Relaxed surfaces of Y2O3 (R-3c)

Miller indices refer to the conventional cell with roughly a = 5.8 Å, c = 15.2 Å. A slab's termination, or an adsorbate's site, needn't be the most stable one. Unless it was free, the lattice is the bulk crystal's, which may come from another functional.

A (01-12) slab (12 O and 8 Y atoms), relaxed in RPBE:
20
Lattice="5.844 0 0 0 6.1342 0 0 0 22.0146" pbc="T T F"
O 3.843 1.159 7.78
O 4.923 4.226 7.78
Y 5.7 2.178 8.079
Y 3.066 5.245 8.079
O 1.207 0.471 8.826
O 1.715 3.538 8.826
Y 2.865 1.85 9.752
Y 0.057 4.917 9.752
O 5.006 2.599 10.155
O 3.76 5.666 10.155
O 2.084 1.602 11.86
O 0.838 4.669 11.86
Y 5.787 2.351 12.263
Y 2.979 5.418 12.263
O 4.637 0.663 13.189
O 4.129 3.73 13.189
Y 2.778 2.023 13.936
Y 0.144 5.09 13.936
O 0.921 3.042 14.235
O 2.001 6.109 14.235

A (01-12) slab with H added as an adsorbate (1 H, 12 O and 8 Y atoms, net moment 0.8 μB), relaxed in RPBE with the first 10 atoms held:
21
Lattice="5.844 0 0 0 6.1342 0 0 0 22.0146" pbc="T T F"
O 3.843 1.159 6.53
O 4.923 4.226 6.53
Y 5.7 2.178 6.829
Y 3.066 5.245 6.829
O 1.207 0.471 7.576
O 1.715 3.538 7.576
Y 2.865 1.85 8.502
Y 0.057 4.917 8.502
O 5.006 2.599 8.905
O 3.76 5.666 8.905
O 2.104 1.628 10.616
O 0.825 4.586 10.664
Y 0.001 2.399 10.933
Y 2.926 5.396 10.988
O 4.648 0.69 11.852
O 4.15 3.74 11.956
Y 2.968 1.947 12.792
Y 0.037 5.215 12.787
O 1.954 6.129 12.901
O 0.941 3.017 13.196
H 0.386 2.537 13.854
